Relaxed structures: Ru(0001) on BeO(10−10) (wurtzite structure)

The metal film is strained to fit the substrate, and the learned potential PET-MAD placed it. DFT then relaxed the substrate's upper half and the film's two nearest planes, with the rest of the film rigid.

The substrate's slab alone (40 Be and 40 O atoms), relaxed in r2SCAN+rVV10:
80
Lattice="-5.3734 4.3624 0 -2.6867 -8.7249 0 0 0 27.5405" pbc="T T F"
O -2.688 -6.672 5.5
O -5.374 -2.309 5.5
O -2.688 -2.309 5.5
O -5.374 2.053 5.5
O -2.688 2.053 5.5
Be -5.374 -5.204 5.75
Be -2.687 -5.204 5.75
Be -5.374 -0.842 5.75
Be -2.687 -0.842 5.75
Be -5.374 3.52 5.75
Be -4.031 -7.23 6.079
Be -6.717 -2.868 6.079
Be -4.031 -2.868 6.079
Be -1.344 -2.868 6.079
Be -4.031 1.495 6.079
O -6.718 -4.514 6.15
O -4.031 -4.514 6.15
O -6.718 -0.152 6.15
O -4.031 -0.152 6.15
O -1.344 -0.152 6.15
O -4.03 -7.072 7.819
Be -6.717 -4.317 7.84
Be -4.03 -4.317 7.84
Be -1.344 -4.317 7.84
O -6.717 -2.709 7.819
O -4.03 -2.709 7.819
O -1.343 -2.709 7.819
Be -4.03 0.046 7.84
Be -1.344 0.046 7.84
O -4.03 1.653 7.819
Be -5.373 -6.539 8.544
Be -2.687 -6.539 8.544
O -5.373 -4.891 8.544
O -2.687 -4.891 8.544
Be -5.373 -2.176 8.544
Be -2.687 -2.176 8.544
O -5.373 -0.529 8.544
O -2.687 -0.529 8.544
Be -5.373 2.186 8.544
O -5.373 3.834 8.544
Be -2.689 -8.721 10.136
O -2.689 -7.074 10.136
Be -5.376 -4.358 10.136
Be -2.689 -4.358 10.136
O -5.376 -2.712 10.136
O -2.689 -2.712 10.136
Be -5.376 0.004 10.136
Be -2.689 0.004 10.136
O -5.376 1.651 10.136
O -2.689 1.651 10.136
Be -4.033 -6.5 10.828
O -6.719 -4.894 10.846
O -4.033 -4.894 10.846
Be -6.719 -2.138 10.828
Be -4.033 -2.138 10.828
Be -1.346 -2.138 10.828
O -6.719 -0.531 10.846
O -4.033 -0.531 10.846
O -1.346 -0.531 10.846
Be -4.033 2.225 10.828
O -4.034 -6.698 12.523
O -6.72 -2.336 12.523
O -4.034 -2.336 12.523
O -1.347 -2.336 12.523
O -4.034 2.026 12.523
Be -6.72 -5.054 12.601
Be -4.034 -5.054 12.601
Be -6.72 -0.692 12.601
Be -4.034 -0.692 12.601
Be -1.347 -0.692 12.601
Be -2.69 -7.39 12.916
Be -5.377 -3.027 12.916
Be -2.69 -3.027 12.916
Be -5.377 1.335 12.916
Be -2.69 1.335 12.916
O -5.377 -4.493 13.167
O -2.69 -4.493 13.167
O -5.377 -0.131 13.167
O -2.69 -0.131 13.167
O -5.377 4.232 13.167

The strained film alone (40 Ru atoms), relaxed in r2SCAN+rVV10:
40
Lattice="-5.3734 4.3624 0 -2.6867 -8.7249 0 0 0 27.5405" pbc="T T F"
Ru -4.219 -6.499 15.381
Ru -2.338 -4.754 15.381
Ru -4.756 -3.881 15.381
Ru -7.174 -3.009 15.381
Ru -2.876 -2.136 15.381
Ru -5.293 -1.264 15.381
Ru -0.995 -0.391 15.381
Ru -3.413 0.481 15.381
Ru -5.831 1.354 15.381
Ru -3.95 3.099 15.381
Ru -3.258 -7.665 17.489
Ru -3.796 -5.047 17.489
Ru -6.214 -4.175 17.489
Ru -1.915 -3.302 17.489
Ru -4.333 -2.43 17.489
Ru -6.751 -1.557 17.489
Ru -2.452 -0.685 17.489
Ru -4.87 0.187 17.489
Ru -2.99 1.933 17.489
Ru -5.408 2.805 17.489
Ru -4.214 -6.493 19.653
Ru -2.333 -4.748 19.653
Ru -4.751 -3.875 19.653
Ru -7.169 -3.003 19.653
Ru -2.87 -2.13 19.653
Ru -5.288 -1.258 19.653
Ru -0.99 -0.385 19.653
Ru -3.408 0.487 19.653
Ru -5.825 1.36 19.653
Ru -3.945 3.105 19.653
Ru -3.228 -7.656 21.781
Ru -3.766 -5.039 21.781
Ru -6.184 -4.166 21.781
Ru -1.885 -3.294 21.781
Ru -4.303 -2.421 21.781
Ru -6.721 -1.549 21.781
Ru -2.422 -0.676 21.781
Ru -4.84 0.196 21.781
Ru -2.96 1.941 21.781
Ru -5.378 2.814 21.781
